Relaxed structures: P63mc BeO(10-10) on I41/amd TaBO4(110)

2 cells of BeO(10-10) on 1 of TaBO4(110), with [1-213] along [1-1-1]; the film is strained by +2.0% and +0.5% in the plane and −0.6% along its normal. The learned potential PET-MAD placed the film on the substrate, for up to three pairs of terminations. DFT then relaxed up to 6 Å on each side of the interface, with the rest of the substrate held and the rest of the film rigid, and the same atoms of each slab alone.

The interface (8 B, 28 Be, 60 O and 8 Ta atoms), relaxed in r2SCAN+rVV10:
104
Lattice="5.1734 0 0 -2.2643 4.6516 0 0 0 48" pbc="T T F"
O -0.968 3.603 7.241
O 3.895 1.042 7.252
B -1.131 2.325 7.979
Ta 2.587 0 8.235
O 2.8 2.049 8.866
O 0.099 2.61 8.88
O 1.189 0.375 9.577
O 1.716 4.28 9.583
Ta 1.455 2.328 10.332
B -0.001 0.002 10.368
O -0.147 1.224 11.14
O 3.062 3.428 11.134
O 2.436 1.226 11.746
O 0.475 3.426 11.748
B 2.587 0 12.533
Ta -1.132 2.326 12.533
O 3.762 0.398 13.319
O -0.853 4.253 13.319
O 0.279 1.927 13.941
O 2.63 2.724 13.941
Ta 0 0 14.726
B 1.455 2.326 14.726
O 1.611 1.095 15.512
O 1.298 3.557 15.512
O 4.198 1.095 16.134
O -1.288 3.557 16.134
Ta 2.587 0 16.919
B -1.132 2.326 16.919
O 2.866 1.927 17.705
O 0.043 2.724 17.705
O 1.175 0.398 18.327
O 1.734 4.253 18.327
B 0 0 19.113
Ta 1.455 2.326 19.113
O -0.147 1.224 19.911
O 3.067 3.42 19.89
O 2.452 1.216 20.495
O 0.49 3.421 20.532
B 2.59 0.005 21.283
Ta 4.038 2.331 21.315
O -0.889 4.292 22.042
O 3.75 0.403 22.114
O 2.634 2.667 22.698
O 0.181 2.067 22.809
Ta 0.023 0.022 23.42
B 1.495 2.324 23.637
O 1.382 1.028 24.303
O 1.697 3.534 24.469
O 3.963 2.095 26.197
Be 1.483 3.639 26.288
O 0.196 4.441 26.361
Be 0.071 1.326 26.501
Be 2.744 1.234 26.902
O 1.342 2.146 26.943
Be -0.969 3.566 26.916
O 2.784 4.453 26.896
Be 4.576 0.089 28.539
O 3.2 0.978 28.54
Be 0.874 2.436 28.543
O -0.54 3.279 28.543
Be 2.015 0.085 29.268
O 0.604 0.968 29.259
Be 3.469 2.409 29.284
O 2.056 3.3 29.272
Be 0.147 1.255 30.828
O 3.916 2.131 30.836
Be 1.601 3.581 30.828
O 0.197 4.457 30.836
Be 2.734 1.255 31.599
O 1.33 2.131 31.591
Be -0.985 3.581 31.599
O 2.784 4.457 31.591
Be 4.593 0.092 33.143
Be 0.874 2.418 33.143
O 3.189 0.968 33.151
O -0.53 3.294 33.151
Be 2.006 0.092 33.913
O 0.603 0.969 33.905
Be 3.461 2.418 33.913
O 2.057 3.294 33.905
Be 0.147 1.255 35.457
O 3.916 2.131 35.465
Be 1.601 3.581 35.457
O 0.197 4.457 35.465
Be 2.734 1.255 36.227
O 1.33 2.131 36.219
Be -0.985 3.581 36.227
O 2.784 4.457 36.219
Be 4.605 0.084 37.78
O 3.193 0.968 37.784
Be 0.886 2.41 37.78
O -0.526 3.294 37.784
Be 1.997 0.098 38.494
O 0.608 0.966 38.513
Be 3.452 2.424 38.494
O 2.063 3.292 38.513
O 3.921 2.129 40.121
O 0.202 4.455 40.121
Be 0.166 1.244 40.171
Be 1.62 3.57 40.171
Be 2.62 1.325 40.572
Be -1.099 3.651 40.572
O 1.357 2.116 40.781
O 2.812 4.442 40.781

The strained slab of P63mc BeO(10-10) alone (28 Be and 28 O atoms), relaxed in r2SCAN+rVV10:
56
Lattice="5.1734 0 0 -2.2643 4.6516 0 0 0 28" pbc="T T F"
O 3.969 2.138 6.736
O 0.25 4.463 6.736
Be 0.057 1.349 6.938
Be 1.511 3.675 6.938
Be 2.776 1.266 7.339
Be -0.943 3.592 7.34
O 1.356 2.154 7.394
O 2.811 4.48 7.394
Be 4.61 0.119 9.026
O 3.221 0.988 9.01
Be 0.891 2.445 9.026
O -0.498 3.313 9.01
Be 2.046 0.104 9.742
O 0.631 0.99 9.741
Be 3.501 2.43 9.742
O 2.086 3.316 9.741
Be 0.174 1.277 11.301
O 3.943 2.152 11.309
Be 1.629 3.602 11.301
O 0.225 4.478 11.309
Be 2.761 1.277 12.071
O 1.357 2.153 12.063
Be -0.958 3.602 12.071
O 2.812 4.479 12.063
Be 4.62 0.114 13.615
O 3.216 0.99 13.623
Be 0.901 2.439 13.615
O -0.503 3.315 13.623
Be 2.034 0.114 14.385
O 0.63 0.99 14.377
Be 3.488 2.439 14.385
O 2.085 3.316 14.377
Be 0.174 1.277 15.93
O 3.943 2.152 15.938
Be 1.629 3.602 15.93
O 0.225 4.478 15.938
Be 2.761 1.277 16.7
O 1.357 2.153 16.692
Be -0.958 3.602 16.7
O 2.812 4.479 16.692
Be 4.632 0.106 18.253
O 3.22 0.989 18.256
Be 0.913 2.431 18.253
O -0.499 3.315 18.256
Be 2.024 0.12 18.966
O 0.635 0.987 18.986
Be 3.479 2.446 18.966
O 2.09 3.313 18.986
Be 0.193 1.265 20.644
O 3.948 2.151 20.593
Be 1.648 3.591 20.644
O 0.23 4.476 20.593
Be 2.647 1.347 21.044
Be -1.071 3.673 21.044
O 1.385 2.138 21.254
O 2.839 4.463 21.254
